Relaxed point defects in Sr4As2O (I4/mmm)

Each is one defect in a periodic cell, named by the atoms that it adds and removes. Nearby atoms may have rearranged, and its site needn't be the most stable one. Unless it was free, the lattice is the bulk crystal's, which may come from another functional.

One O vacancy (As16O7Sr32, charge +2), relaxed in r2SCAN+rVV10:
55
Lattice="-9.6542 0 0 0 -9.6542 0 -4.8271 -4.8271 16.2842" pbc="T T T"
Sr -4.823 -7.224 0.001
Sr -9.645 -7.144 0.005
O -9.651 -4.826 0
O -4.824 -4.826 0.002
Sr -2.426 -4.828 0.002
Sr -4.826 -2.428 -0.001
O -4.824 0.001 0.001
Sr -2.507 -0.004 0.001
As -7.288 -7.292 2.189
As -2.35 -7.302 2.182
As -7.301 -2.353 2.182
As -2.357 -2.359 2.184
Sr -4.826 -4.826 2.832
Sr -4.826 -9.653 2.882
Sr -9.649 -4.823 2.883
Sr -9.653 -9.652 3.096
Sr -7.213 -7.216 5.357
Sr -2.44 -7.213 5.354
Sr -7.218 -2.435 5.358
Sr -2.436 -2.439 5.356
As -4.823 -9.65 5.935
As -9.652 -4.824 5.934
As -4.825 -4.825 5.899
As -9.65 -9.656 6.021
Sr -4.825 -12.06 8.14
Sr -7.233 -9.653 8.142
Sr -2.418 -9.653 8.138
O -12.066 -7.24 8.142
Sr -9.653 -7.233 8.138
O -7.239 -7.24 8.142
Sr -4.825 -7.247 8.145
Sr -12.06 -4.826 8.145
Sr -7.247 -4.826 8.141
O -12.066 -2.413 8.142
Sr -9.653 -2.42 8.142
O -7.239 -2.413 8.141
As -9.656 -4.83 10.35
As -4.829 -4.824 10.263
As -9.654 -9.656 10.385
As -4.827 -9.658 10.35
Sr -12.041 -12.041 10.929
Sr -7.261 -12.045 10.928
Sr -12.037 -7.268 10.929
Sr -7.266 -7.265 10.926
Sr -4.823 -4.829 13.194
Sr -9.651 -9.654 13.449
Sr -4.828 -9.657 13.402
Sr -9.651 -4.827 13.401
As -12.119 -12.12 14.099
As -7.174 -12.127 14.1
As -12.123 -7.179 14.1
As -7.187 -7.189 14.094
Sr -11.969 -14.476 16.282
Sr -12.049 -9.652 16.282
Sr -4.83 -7.336 16.278

One O vacancy (As16O7Sr32, charge +1, atomic moments summing to 0.2 μB), relaxed in r2SCAN+rVV10:
55
Lattice="-9.6542 0 0 0 -9.6542 0 -4.8271 -4.8271 16.2842" pbc="T T T"
O -4.825 -9.653 0.001
Sr -2.461 -9.65 -0.002
Sr -4.826 -7.231 0.002
Sr -0.001 -7.19 0
O -9.651 -4.826 -0.001
O -4.824 -4.826 0.003
Sr -2.42 -4.825 0.002
Sr -9.648 -2.462 0
Sr -7.189 -0.003 0.002
As -7.269 -7.268 2.2
As -2.384 -7.269 2.2
As -7.266 -2.386 2.2
As -2.38 -2.379 2.198
Sr -4.826 -4.824 2.821
Sr -4.823 -9.655 2.852
Sr -9.649 -4.827 2.852
Sr -9.653 -9.652 3.022
Sr -7.217 -7.222 5.342
Sr -2.434 -7.221 5.341
Sr -7.223 -2.432 5.342
Sr -2.429 -2.434 5.342
As -4.825 -9.652 5.93
As -9.651 -4.825 5.93
As -4.823 -4.828 5.911
As -9.654 -9.657 5.997
Sr -4.825 -12.064 8.144
Sr -7.236 -9.654 8.138
Sr -2.415 -9.654 8.136
O -12.066 -7.24 8.143
Sr -9.652 -7.237 8.135
O -7.239 -7.24 8.142
Sr -4.825 -7.244 8.149
Sr -12.062 -4.827 8.147
Sr -7.242 -4.827 8.146
O -12.066 -2.413 8.142
Sr -9.652 -2.417 8.139
O -7.239 -2.413 8.14
As -4.824 -4.824 10.287
As -9.655 -9.653 10.373
As -4.827 -9.657 10.353
As -9.653 -4.829 10.353
Sr -12.048 -12.046 10.943
Sr -7.255 -12.049 10.943
Sr -12.044 -7.26 10.942
Sr -7.259 -7.258 10.941
Sr -4.825 -4.828 13.262
Sr -4.827 -9.653 13.432
Sr -9.654 -4.825 13.431
Sr -9.651 -9.656 13.462
As -12.095 -12.1 14.085
As -7.21 -12.092 14.084
As -12.092 -7.211 14.084
As -7.209 -7.212 14.083
Sr -12.056 -9.655 16.282
Sr -9.65 -7.249 16.282

One As vacancy (As15O8Sr32, charge +3), relaxed in r2SCAN+rVV10:
55
Lattice="-9.6542 0 0 0 -9.6542 0 -4.8271 -4.8271 16.2842" pbc="T T T"
Sr -2.429 -9.655 0.005
Sr -4.83 -7.246 0.019
Sr -0.004 -7.23 0.006
Sr -7.249 -4.829 0.024
Sr -2.413 -4.829 0.018
Sr -4.83 -2.41 0.023
O -9.657 -9.655 0.121
O -4.831 -4.828 0.104
As -7.268 -7.267 2.235
As -2.39 -7.267 2.238
As -7.274 -2.387 2.234
As -2.392 -2.39 2.234
Sr -9.654 -9.66 2.631
Sr -4.824 -4.83 2.712
Sr -4.834 -9.651 2.824
Sr -9.662 -4.824 2.823
Sr -7.041 -7.033 5.302
Sr -2.619 -7.039 5.293
Sr -7.032 -2.624 5.297
Sr -2.62 -2.612 5.303
As -4.825 -9.662 5.936
As -9.648 -4.826 5.936
As -4.825 -4.831 5.92
O -7.269 -7.272 7.845
O -2.386 -7.269 7.851
O -7.264 -2.392 7.874
O -2.386 -2.388 7.858
Sr -4.827 -7.225 8.15
Sr -7.112 -9.657 8.216
Sr -2.541 -9.654 8.225
Sr -9.654 -7.115 8.22
Sr -7.219 -4.831 8.158
Sr -2.431 -4.83 8.152
Sr -9.652 -2.545 8.222
Sr -4.826 -2.438 8.159
As -9.652 -9.657 10.189
As -4.829 -9.657 10.374
As -9.653 -4.83 10.374
As -4.825 -4.835 10.352
Sr -12.086 -12.095 11.095
Sr -7.217 -12.093 11.092
Sr -12.098 -7.213 11.097
Sr -7.217 -7.226 11.099
Sr -9.66 -9.653 13.46
Sr -4.826 -9.66 13.537
Sr -9.652 -4.83 13.537
Sr -4.835 -4.823 13.501
As -12.066 -12.06 14.096
As -7.249 -12.06 14.093
As -12.064 -7.248 14.099
As -7.254 -7.245 14.099
O -4.832 -9.656 16.241
O -9.659 -4.828 16.243
Sr -4.832 -7.253 16.278
Sr -12.06 -4.827 16.278

One As vacancy (As15O8Sr32, charge +1), relaxed in r2SCAN+rVV10:
55
Lattice="-9.6542 0 0 0 -9.6542 0 -4.8271 -4.8271 16.2842" pbc="T T T"
Sr -7.244 -9.657 0.022
Sr -2.412 -9.657 0.032
Sr -9.656 -7.246 0.031
Sr -4.828 -7.246 0.004
Sr -7.246 -4.83 0.01
Sr -2.411 -4.829 0.003
Sr -9.656 -2.415 0.023
Sr -4.827 -2.412 0.008
O -4.828 -4.829 0.051
O -9.655 -9.658 0.197
As -7.239 -7.242 2.221
As -2.422 -7.24 2.22
As -7.24 -2.419 2.218
As -2.416 -2.422 2.223
Sr -4.823 -4.834 2.748
Sr -9.652 -9.659 2.82
Sr -4.831 -9.652 2.819
Sr -9.661 -4.827 2.82
Sr -7.13 -7.123 5.33
Sr -2.536 -7.123 5.305
Sr -7.118 -2.541 5.291
Sr -2.53 -2.524 5.327
As -4.832 -9.664 5.922
As -9.651 -4.819 5.927
As -4.829 -4.822 5.92
O -7.247 -7.247 7.962
O -2.412 -7.245 7.989
O -2.411 -2.41 7.997
Sr -7.204 -9.656 8.123
Sr -2.458 -9.652 8.131
Sr -9.658 -7.201 8.126
Sr -9.655 -2.454 8.126
O -7.246 -2.413 8.08
Sr -4.828 -7.239 8.159
Sr -7.238 -4.83 8.167
Sr -2.42 -4.83 8.16
Sr -4.83 -2.42 8.166
As -4.831 -9.65 10.347
As -9.66 -9.643 10.284
As -9.661 -4.832 10.347
As -4.826 -4.837 10.351
Sr -12.059 -12.065 11
Sr -7.254 -12.054 10.979
Sr -7.246 -7.252 11.014
Sr -12.061 -7.246 11.007
Sr -4.834 -4.823 13.44
Sr -9.656 -9.658 13.455
Sr -4.826 -9.664 13.488
Sr -9.65 -4.83 13.488
As -12.073 -12.075 14.071
As -7.234 -12.074 14.069
As -12.071 -7.237 14.077
As -7.234 -7.236 14.078
O -4.828 -9.658 16.279
O -9.655 -4.829 16.28

One As vacancy (As15O8Sr32, charge -1), loosely relaxed in r2SCAN+rVV10:
55
Lattice="-9.6542 0 0 0 -9.6542 0 -4.8271 -4.8271 16.2842" pbc="T T T"
Sr -7.249 -9.652 0.03
Sr -9.661 -2.409 0.031
Sr -2.409 -9.658 0.052
Sr -9.655 -7.249 0.051
As -7.241 -7.226 2.198
As -2.43 -7.229 2.214
As -7.251 -2.409 2.213
As -2.433 -2.421 2.197
Sr -4.82 -4.839 2.775
Sr -4.834 -9.657 2.853
Sr -9.652 -4.826 2.854
Sr -9.632 -9.675 3.018
Sr -2.474 -7.184 5.301
Sr -7.095 -7.096 5.304
Sr -2.56 -2.561 5.295
Sr -7.169 -2.49 5.293
As -4.819 -9.66 5.933
As -9.653 -4.826 5.934
As -4.827 -4.827 5.925
O -7.257 -12.054 8.125
Sr -2.441 -9.674 8.111
Sr -7.208 -9.642 8.097
O -2.397 -7.261 8.084
Sr -9.637 -7.216 8.108
Sr -9.67 -2.448 8.1
Sr -4.84 -12.074 8.169
O -7.223 -7.227 8.155
Sr -4.813 -7.245 8.162
Sr -12.068 -4.844 8.161
Sr -7.238 -4.818 8.17
O -2.431 -2.434 8.19
As -4.832 -9.653 10.341
As -9.653 -9.648 10.281
As -9.659 -4.834 10.34
As -4.826 -4.839 10.352
Sr -12.069 -12.062 10.94
Sr -7.28 -12.028 10.943
Sr -7.25 -7.242 10.945
Sr -12.056 -7.253 10.957
Sr -9.668 -9.646 13.431
Sr -4.839 -9.656 13.464
Sr -9.657 -4.818 13.463
Sr -4.847 -4.811 13.459
As -12.059 -12.079 14.061
As -7.23 -12.079 14.061
As -12.057 -7.253 14.064
As -7.232 -7.249 14.062
Sr -9.656 -12.072 16.277
Sr -12.075 -9.656 16.278
O -9.658 -9.655 16.276
Sr -7.239 -9.656 16.276
O -4.83 -9.657 16.254
Sr -9.655 -7.237 16.278
O -9.656 -4.828 16.258
O -4.829 -4.829 16.274

One As vacancy (As15O8Sr32, charge +2, atomic moments summing to 0.2 μB), relaxed in r2SCAN+rVV10:
55
Lattice="-9.6542 0 0 0 -9.6542 0 -4.8271 -4.8271 16.2842" pbc="T T T"
Sr -2.421 -9.656 0.017
Sr -9.657 -7.239 0.018
Sr -4.83 -7.248 0.01
Sr -7.248 -4.829 0.017
Sr -2.412 -4.829 0.009
Sr -4.83 -2.411 0.017
Sr -0.003 -2.421 0.009
Sr -7.239 -0.002 0.009
O -4.83 -4.828 0.054
O -9.656 -9.657 0.156
As -7.25 -7.253 2.229
As -2.409 -7.25 2.229
As -7.256 -2.404 2.229
As -2.406 -2.407 2.23
Sr -9.653 -9.661 2.727
Sr -4.826 -4.833 2.737
Sr -4.834 -9.652 2.833
Sr -9.661 -4.824 2.833
Sr -7.084 -7.077 5.324
Sr -2.578 -7.081 5.311
Sr -7.075 -2.584 5.31
Sr -2.578 -2.572 5.325
As -4.824 -9.656 5.926
As -9.652 -4.828 5.928
As -4.829 -4.83 5.915
O -7.256 -7.257 7.893
O -2.401 -7.255 7.906
O -7.253 -2.403 7.908
O -2.4 -2.4 7.897
Sr -7.16 -9.657 8.166
Sr -2.496 -9.654 8.176
Sr -9.656 -7.161 8.173
Sr -4.828 -7.229 8.156
Sr -7.228 -4.829 8.161
Sr -2.429 -4.829 8.157
Sr -9.653 -2.497 8.17
Sr -4.828 -2.43 8.162
As -9.653 -9.656 10.253
As -4.83 -9.655 10.355
As -9.656 -4.829 10.355
As -4.828 -4.831 10.355
Sr -12.069 -12.077 11.066
Sr -7.239 -12.071 11.062
Sr -12.078 -7.232 11.063
Sr -7.234 -7.242 11.066
Sr -9.659 -9.654 13.481
Sr -4.826 -9.661 13.532
Sr -9.651 -4.833 13.532
Sr -4.834 -4.825 13.482
As -12.068 -12.066 14.089
As -7.239 -12.069 14.088
As -12.067 -7.24 14.089
As -7.24 -7.238 14.089
O -4.831 -9.658 16.224
O -9.657 -4.83 16.225

One Sr vacancy (As16O8Sr31, charge -2), relaxed in r2SCAN+rVV10:
55
Lattice="-9.6542 0 0 0 -9.6542 0 -4.8271 -4.8271 16.2842" pbc="T T T"
O -4.823 -9.64 0.005
Sr -7.316 -9.443 -0.001
Sr -2.332 -9.441 -0.001
Sr -7.317 -5.041 0
Sr -2.333 -5.038 -0.001
O -4.826 -4.841 -0.001
Sr -4.824 -2.413 -0.001
As -7.225 -2.414 2.194
As -2.423 -2.42 2.197
As -7.126 -7.242 2.305
As -2.517 -7.238 2.304
Sr -9.651 -9.452 2.645
Sr -9.651 -5.028 2.645
Sr -4.82 -9.672 2.783
Sr -4.827 -4.808 2.784
Sr -7.213 -7.243 5.34
Sr -2.438 -7.238 5.34
Sr -7.301 -2.412 5.252
Sr -2.35 -2.414 5.252
As -4.822 -9.657 5.949
As -9.651 -9.646 5.892
As -9.651 -4.833 5.892
As -4.823 -4.819 5.95
Sr -12.066 -9.654 8.141
Sr -7.239 -9.654 8.14
O -7.234 -7.241 8.123
O -2.416 -7.24 8.12
Sr -12.066 -4.827 8.14
Sr -7.239 -4.827 8.14
Sr -9.652 -2.414 8.108
Sr -4.825 -2.413 8.117
O -12.061 -12.068 8.162
O -7.242 -12.067 8.162
Sr -9.652 -7.241 8.165
Sr -4.825 -7.24 8.17
As -9.654 -9.652 10.333
As -9.654 -4.834 10.332
As -4.825 -9.662 10.388
As -4.826 -4.821 10.389
Sr -12.037 -12.071 10.946
Sr -7.264 -12.065 10.948
Sr -12.129 -7.239 11.034
Sr -7.173 -7.242 11.037
Sr -9.656 -9.634 13.503
Sr -9.648 -4.848 13.501
Sr -4.824 -9.857 13.639
Sr -4.825 -4.623 13.64
As -11.958 -12.07 13.979
As -7.348 -12.066 13.979
As -12.051 -7.235 14.086
As -7.252 -7.238 14.088
Sr -9.651 -12.067 16.282
O -4.825 -9.61 16.278
Sr -14.479 -7.24 16.281
O -14.478 -4.871 16.282

One interstitial O atom (As16O9Sr32, charge -2), relaxed in r2SCAN+rVV10:
57
Lattice="-9.6542 0 0 0 -9.6542 0 -4.8271 -4.8271 16.2842" pbc="T T T"
Sr -7.239 -4.832 0.176
As -2.415 -7.447 2.043
As -2.409 -2.219 2.045
As -7.239 -7.32 2.177
As -7.235 -2.336 2.176
Sr -9.74 -9.657 2.843
Sr -4.74 -9.656 2.846
Sr -10.034 -4.832 2.902
Sr -4.447 -4.828 2.903
O -2.415 -4.83 4.04
Sr -7.24 -7.155 5.244
Sr -2.416 -6.864 5.172
Sr -2.419 -2.795 5.171
Sr -7.243 -2.5 5.247
As -9.581 -9.659 5.908
As -4.906 -9.661 5.905
As -9.46 -4.827 6.045
As -5.023 -4.83 6.045
Sr -2.417 -9.656 7.914
Sr -7.239 -9.656 8.12
Sr -9.647 -7.25 8.119
Sr -4.836 -7.248 8.121
Sr -9.647 -2.409 8.121
Sr -4.836 -2.412 8.122
O -12.068 -12.07 8.237
O -12.068 -7.241 8.235
Sr -12.069 -4.829 8.253
Sr -7.24 -4.83 8.29
O -7.242 -12.054 8.367
O -7.242 -7.26 8.367
As -9.682 -9.656 10.333
As -4.797 -9.657 10.33
As -9.69 -4.828 10.358
As -4.791 -4.83 10.357
Sr -12.07 -11.986 10.899
Sr -7.238 -12.012 10.941
Sr -12.07 -7.327 10.896
Sr -7.24 -7.305 10.939
Sr -9.712 -4.83 13.427
Sr -4.769 -4.829 13.427
Sr -9.735 -9.658 13.465
Sr -4.744 -9.656 13.466
As -12.067 -12.039 14.04
As -7.24 -12.037 14.009
As -12.061 -7.274 14.041
As -7.234 -7.279 14.009
O -9.67 -4.831 15.996
O -4.807 -4.831 15.993
O -9.651 -9.657 16.147
Sr -7.238 -9.656 16.122
O -4.826 -9.657 16.145
Sr -7.238 -4.83 16.081
Sr -9.654 -12.078 16.252
Sr -4.825 -12.08 16.252
Sr -9.654 -7.235 16.254
Sr -4.822 -7.236 16.253
Sr -12.067 -4.827 16.254

One interstitial As atom (As17O8Sr32, charge +1), loosely relaxed in r2SCAN+rVV10:
57
Lattice="-9.6542 0 0 0 -9.6542 0 -4.8271 -4.8271 16.2842" pbc="T T T"
Sr -4.841 -2.451 0.028
O -9.671 -9.652 0.127
Sr -4.818 -7.199 0.114
O -4.809 -9.653 0.253
As -2.229 -7.193 2.147
As -7.298 -7.262 2.222
As -2.304 -2.464 2.152
As -7.31 -2.371 2.216
Sr -4.899 -9.699 2.816
Sr -9.582 -9.639 2.774
Sr -9.498 -4.869 2.909
Sr -5.704 -4.793 3.143
As -2.841 -4.847 3.11
Sr -7.259 -7.414 5.439
Sr -2.363 -7.13 5.365
Sr -2.305 -2.549 5.362
Sr -7.318 -2.243 5.44
As -9.611 -9.662 5.918
As -4.834 -9.655 5.909
As -9.515 -4.831 5.964
As -4.79 -4.84 6.014
Sr -12.022 -9.66 8.035
O -2.372 -7.238 7.995
O -12.023 -2.426 8.001
O -7.205 -12.057 8.122
O -7.205 -7.256 8.125
Sr -4.786 -7.26 8.134
Sr -9.621 -7.232 8.147
Sr -7.18 -4.83 8.088
Sr -4.785 -2.398 8.08
Sr -12.033 -4.831 8.225
Sr -9.62 -2.431 8.199
Sr -7.212 -9.657 8.273
As -9.669 -9.651 10.33
As -4.755 -9.659 10.333
As -9.601 -4.832 10.349
As -4.786 -4.824 10.342
Sr -7.173 -12.153 10.957
Sr -12.083 -11.99 10.983
Sr -12.031 -7.324 10.988
Sr -7.234 -7.16 10.958
Sr -9.586 -9.699 13.429
Sr -4.918 -9.622 13.436
Sr -4.768 -4.852 13.4
Sr -9.69 -4.8 13.392
As -12.037 -12.141 14.058
As -7.253 -12.121 14.063
As -12.058 -7.172 14.063
As -7.245 -7.188 14.056
O -9.683 -9.659 15.922
O -4.845 -9.651 15.985
Sr -12.081 -9.657 16.053
Sr -14.444 -12.061 16.192
Sr -7.27 -9.652 16.187
Sr -14.447 -7.247 16.246
Sr -7.246 -4.828 16.17
Sr -12.056 -14.473 16.264

One interstitial As atom (As17O8Sr32, charge +3), relaxed in r2SCAN+rVV10:
57
Lattice="-9.6542 0 0 0 -9.6542 0 -4.8271 -4.8271 16.2842" pbc="T T T"
O -9.5 -9.648 0.037
O -4.723 -9.644 0.05
Sr -9.502 -7.225 0.006
Sr -4.748 -7.234 0.047
Sr -7.13 -4.811 0.011
Sr -2.31 -4.842 0.022
Sr -9.515 -2.415 0.014
Sr -2.295 -9.628 0.065
Sr -4.731 -2.403 0.056
O -9.574 -4.817 0.305
O -4.683 -4.816 0.378
As -7.118 -7.216 2.24
As -7.11 -2.423 2.237
As -2.203 -7.441 2.357
As -2.197 -2.122 2.401
Sr -9.056 -9.652 2.643
Sr -5.035 -9.639 2.842
Sr -9.418 -4.844 2.868
Sr -4.963 -4.846 2.871
As -2.191 -9.657 3.913
Sr -7.19 -7.194 5.405
Sr -7.194 -2.474 5.397
Sr -2.485 -6.951 5.474
Sr -2.47 -2.734 5.498
As -9.937 -9.656 5.673
As -4.983 -9.655 5.97
As -9.7 -4.83 5.977
As -4.85 -4.829 5.989
O -7.287 -7.261 7.98
O -7.286 -2.403 7.987
Sr -2.522 -9.659 8.064
O -2.45 -7.233 8.108
O -2.447 -2.434 8.104
Sr -9.685 -7.231 8.162
Sr -4.868 -7.216 8.208
Sr -7.289 -4.832 8.177
Sr -9.682 -2.435 8.176
Sr -4.868 -2.445 8.199
Sr -7.2 -9.659 8.256
Sr -12.089 -4.835 8.379
As -9.683 -9.655 10.284
As -4.856 -9.658 10.376
As -9.627 -4.837 10.399
As -4.894 -4.829 10.416
Sr -12.06 -12.009 10.996
Sr -12.052 -7.305 10.994
Sr -7.217 -12.111 11.05
Sr -7.227 -7.206 11.057
Sr -9.594 -9.651 13.362
Sr -4.773 -9.649 13.416
Sr -9.539 -4.821 13.471
Sr -4.785 -4.83 13.476
As -11.952 -12.002 14.085
As -11.951 -7.295 14.087
As -7.152 -12.016 14.157
As -7.15 -7.279 14.171
Sr -11.93 -4.828 16.075

One interstitial As atom (As17O8Sr32, charge -1), loosely relaxed in r2SCAN+rVV10:
57
Lattice="-9.6542 0 0 0 -9.6542 0 -4.8271 -4.8271 16.2842" pbc="T T T"
Sr -4.529 -2.466 0.298
Sr -0.298 -2.472 0.295
As -7.236 -7.293 2.21
As -2.409 -7.3 2.185
As -7.238 -2.478 2.252
As -2.407 -3.72 2.428
As -2.414 -1.273 2.412
Sr -9.519 -9.471 2.906
Sr -4.958 -9.459 2.941
Sr -9.459 -5.079 2.947
Sr -5.012 -5.081 2.914
Sr -2.419 -2.476 5.202
Sr -2.411 -7.229 5.302
Sr -7.237 -2.421 5.4
Sr -7.244 -7.309 5.486
As -9.627 -9.668 5.986
As -4.859 -9.676 5.995
As -9.648 -4.891 6.002
As -4.849 -4.89 5.988
Sr -2.414 -9.7 8.104
O -7.242 -7.281 8.076
O -7.242 -2.449 8.053
Sr -7.24 -9.694 8.224
O -12.067 -7.28 8.213
Sr -9.657 -7.28 8.192
Sr -4.825 -7.28 8.183
Sr -12.069 -4.859 8.167
Sr -7.24 -4.863 8.182
Sr -9.662 -2.452 8.15
Sr -4.821 -2.451 8.155
O -12.068 -12.105 8.3
As -9.644 -9.692 10.35
As -4.834 -9.685 10.349
As -9.632 -4.876 10.353
As -4.845 -4.872 10.358
Sr -12.069 -7.303 10.925
Sr -12.065 -12.083 10.961
Sr -7.243 -12.133 10.995
Sr -7.237 -7.255 11.033
Sr -9.672 -9.595 13.485
Sr -4.804 -9.597 13.48
Sr -9.71 -4.979 13.495
Sr -4.774 -4.973 13.496
As -12.065 -12.13 14.039
As -7.236 -12.123 13.971
As -12.068 -7.287 13.99
As -7.243 -7.294 14.109
O -9.678 -9.695 16.021
O -4.801 -9.692 16.004
O -9.68 -4.888 16.033
O -4.801 -4.886 16.048
Sr -7.241 -14.304 16.095
Sr -7.24 -9.949 16.099
Sr -14.326 -12.114 16.18
Sr -9.808 -12.119 16.174
Sr -12.067 -9.488 16.166
Sr -12.067 -5.101 16.215

One interstitial As atom (As17O8Sr32, charge -3), relaxed in r2SCAN+rVV10:
57
Lattice="-9.6542 0 0 0 -9.6542 0 -4.8271 -4.8271 16.2842" pbc="T T T"
Sr -4.537 -7.198 0.347
Sr -0.29 -7.194 0.344
As -7.24 -7.189 2.223
As -7.243 -2.373 2.177
As -2.394 -2.368 2.152
As -2.407 -8.418 2.39
As -2.421 -5.964 2.4
Sr -9.486 -9.855 2.998
Sr -4.946 -9.904 2.987
Sr -9.508 -4.509 2.983
Sr -4.997 -4.548 3.002
Sr -2.413 -7.201 5.172
Sr -2.436 -2.387 5.239
Sr -7.244 -7.206 5.293
Sr -7.225 -2.375 5.352
As -9.645 -9.604 6.035
As -4.841 -9.611 6.024
As -9.645 -4.795 6.018
As -4.842 -4.808 6.038
Sr -9.655 -12.032 8.126
Sr -4.825 -12.031 8.146
Sr -2.417 -9.61 8.123
Sr -2.414 -4.799 8.132
O -7.239 -12.031 8.229
Sr -7.237 -9.615 8.157
Sr -9.66 -7.203 8.15
Sr -4.823 -7.205 8.156
Sr -7.242 -4.794 8.152
O -12.067 -12.031 8.266
O -7.243 -7.205 8.285
O -12.068 -7.204 8.356
As -9.656 -9.633 10.356
As -4.831 -9.633 10.36
As -9.655 -4.773 10.356
As -4.83 -4.773 10.356
Sr -12.066 -12.025 10.897
Sr -7.24 -7.203 10.939
Sr -7.245 -12.035 10.953
Sr -12.074 -7.207 10.955
Sr -9.694 -9.728 13.482
Sr -4.793 -9.725 13.479
Sr -9.694 -4.685 13.484
Sr -4.78 -4.669 13.479
As -12.063 -12.023 13.982
As -12.063 -7.198 14.027
As -7.239 -7.199 13.954
As -7.24 -12.026 14.092
O -9.681 -9.625 15.986
O -4.8 -9.618 15.991
O -9.678 -4.778 15.995
O -4.798 -4.766 15.982
Sr -7.241 -9.382 16.086
Sr -7.238 -5.012 16.084
Sr -12.066 -14.224 16.23
Sr -12.068 -9.822 16.223
Sr -14.333 -7.19 16.192
Sr -9.801 -7.202 16.199

One interstitial As atom (As17O8Sr32, charge +2, atomic moments summing to 0.5 μB), relaxed in r2SCAN+rVV10:
57
Lattice="-9.6542 0 0 0 -9.6542 0 -4.8271 -4.8271 16.2842" pbc="T T T"
Sr -4.726 -7.251 0.036
Sr -9.518 -7.235 0.025
Sr -7.135 -4.832 0.026
Sr -2.307 -4.821 0.001
Sr -9.51 -2.422 0.026
Sr -4.737 -2.404 0.033
O -9.492 -9.656 0.081
Sr -2.282 -9.662 0.084
O -9.569 -4.829 0.323
O -4.697 -4.827 0.27
As -7.075 -7.215 2.25
As -7.078 -2.436 2.249
As -2.296 -7.365 2.306
As -2.309 -2.3 2.305
Sr -8.951 -9.654 2.71
Sr -9.474 -4.831 2.866
Sr -4.882 -4.823 2.852
Sr -5.002 -9.65 2.993
As -2.045 -9.659 3.638
Sr -7.217 -7.167 5.436
Sr -7.218 -2.487 5.434
Sr -2.508 -7.081 5.471
Sr -2.509 -2.578 5.473
As -9.802 -9.647 5.802
As -4.998 -9.652 6.042
As -9.713 -4.824 5.976
As -4.855 -4.827 5.989
Sr -2.499 -9.65 8.133
O -7.294 -7.237 8.066
O -2.46 -7.23 8.118
O -7.294 -2.41 8.073
O -2.46 -2.416 8.118
Sr -4.878 -12.06 8.217
Sr -7.281 -9.65 8.198
Sr -9.699 -7.214 8.159
Sr -4.878 -7.238 8.218
Sr -7.285 -4.823 8.221
Sr -9.699 -2.427 8.159
Sr -2.464 -4.823 8.283
As -9.698 -9.645 10.338
As -4.878 -9.645 10.379
As -9.671 -4.818 10.394
As -4.875 -4.818 10.411
Sr -12.047 -12.06 11.01
Sr -7.242 -12.057 11.027
Sr -12.047 -7.244 11.011
Sr -7.245 -7.248 11.029
Sr -9.619 -9.657 13.419
Sr -4.748 -9.658 13.411
Sr -9.475 -4.825 13.502
Sr -4.809 -4.829 13.471
As -11.977 -12.007 14.095
As -7.123 -12.034 14.146
As -11.98 -7.308 14.097
As -7.123 -7.28 14.143
Sr -11.921 -4.824 16.072
O -9.522 -4.827 16.089

One interstitial As atom (As17O8Sr32, charge -2, atomic moments summing to 0.3 μB), loosely relaxed in r2SCAN+rVV10:
57
Lattice="-9.6542 0 0 0 -9.6542 0 -4.8271 -4.8271 16.2842" pbc="T T T"
Sr -4.529 -2.459 0.313
Sr -0.289 -2.461 0.331
As -2.459 -7.291 2.149
As -7.187 -7.291 2.179
As -7.223 -2.47 2.247
As -2.398 -3.695 2.415
As -2.409 -1.256 2.402
Sr -4.968 -9.481 2.94
Sr -4.986 -5.095 2.926
Sr -9.541 -9.388 2.973
Sr -9.479 -5.145 2.993
Sr -2.414 -2.466 5.194
Sr -2.317 -7.262 5.261
Sr -7.327 -7.285 5.436
Sr -7.253 -2.451 5.38
As -9.654 -9.734 6.021
As -4.839 -9.69 5.997
As -4.84 -4.884 5.994
As -9.65 -4.831 6.037
Sr -2.41 -9.702 8.119
O -7.247 -7.283 8.097
Sr -4.827 -7.284 8.145
Sr -12.066 -4.864 8.146
O -7.238 -2.456 8.131
Sr -7.247 -9.698 8.187
Sr -9.658 -7.286 8.162
Sr -7.243 -4.869 8.165
Sr -9.659 -2.455 8.159
Sr -4.821 -2.458 8.153
O -12.07 -12.109 8.349
O -12.067 -7.283 8.267
As -9.639 -9.683 10.363
As -4.841 -9.683 10.352
As -9.635 -4.889 10.36
As -4.847 -4.882 10.358
Sr -12.07 -7.294 10.908
Sr -12.063 -12.094 10.955
Sr -7.246 -12.12 10.956
Sr -7.241 -7.273 10.999
Sr -9.682 -9.603 13.495
Sr -4.794 -9.6 13.488
Sr -9.706 -4.976 13.492
Sr -4.778 -4.965 13.497
As -7.239 -12.121 13.945
As -12.066 -12.128 14.032
As -12.066 -7.29 13.987
As -7.242 -7.294 14.095
O -9.678 -9.688 16.014
O -4.799 -9.687 16.001
O -9.684 -4.889 16.007
O -4.801 -4.879 16.023
Sr -7.243 -14.303 16.089
Sr -7.238 -9.933 16.095
Sr -14.336 -12.109 16.19
Sr -9.789 -12.117 16.176
Sr -12.066 -9.488 16.199
Sr -12.068 -5.089 16.223
